Relaxed structures from a DFT study of gaseous Si(tBu)Cl3; name: (tert-butyl)trichlorosilane

They can include metastable forms and fragments. An ion may have rearranged or come apart. Learned potentials proposed many of the starting structures.

The neutral form of Si(tBu)Cl3 (4 C, 3 Cl, 9 H and 1 Si atoms, singlet), relaxed in ωB97X-D3(BJ):
17
pbc="F F F"
Si 1.4 0.397 0.91
C -1.35 0.57 0.62
C -0.12 -0.034 -0.078
C -0.246 -1.565 -0.147
C 0.029 0.552 -1.492
H -1.281 1.667 0.689
H -1.477 0.17 1.638
H -2.259 0.324 0.045
H 0.626 -2.023 -0.639
H -0.348 -2.011 0.854
H -1.143 -1.835 -0.73
H -0.864 0.304 -2.09
H 0.127 1.648 -1.471
H 0.908 0.14 -2.013
Cl 1.641 2.416 1.047
Cl 3.08 -0.375 0.051
Cl 1.276 -0.344 2.805

The cation of Si(tBu)Cl3 (4 C, 3 Cl, 9 H and 1 Si atoms, charge +1, doublet), relaxed in ωB97X-D3(BJ):
17
pbc="F F F"
Si 1.524 0.431 0.991
C -1.347 0.583 0.647
C -0.275 -0.078 -0.179
C -0.225 -1.582 -0.136
C 0.052 0.569 -1.499
H -1.244 1.675 0.699
H -1.445 0.157 1.654
H -2.297 0.374 0.115
H 0.656 -2.002 -0.639
H -0.323 -1.992 0.878
H -1.114 -1.921 -0.708
H -0.816 0.352 -2.154
H 0.14 1.662 -1.437
H 0.936 0.138 -1.987
Cl 1.564 2.417 0.995
Cl 3.018 -0.408 -0.014
Cl 1.195 -0.376 2.775

The anion of Si(tBu)Cl3 (4 C, 3 Cl, 9 H and 1 Si atoms, charge -1, doublet), relaxed in ωB97X-D3(BJ):
17
pbc="F F F"
Si 1.566 0.498 0.848
C -1.297 0.594 0.591
C -0.052 0.005 -0.088
C -0.224 -1.521 -0.15
C 0.075 0.569 -1.512
H -1.284 1.692 0.594
H -1.377 0.258 1.638
H -2.205 0.257 0.054
H 0.594 -2.005 -0.7
H -0.253 -1.96 0.86
H -1.178 -1.764 -0.656
H -0.825 0.321 -2.108
H 0.182 1.666 -1.497
H 0.952 0.146 -2.03
Cl 1.055 2.671 1.358
Cl 2.979 -1.096 0.012
Cl 1.292 -0.332 2.785
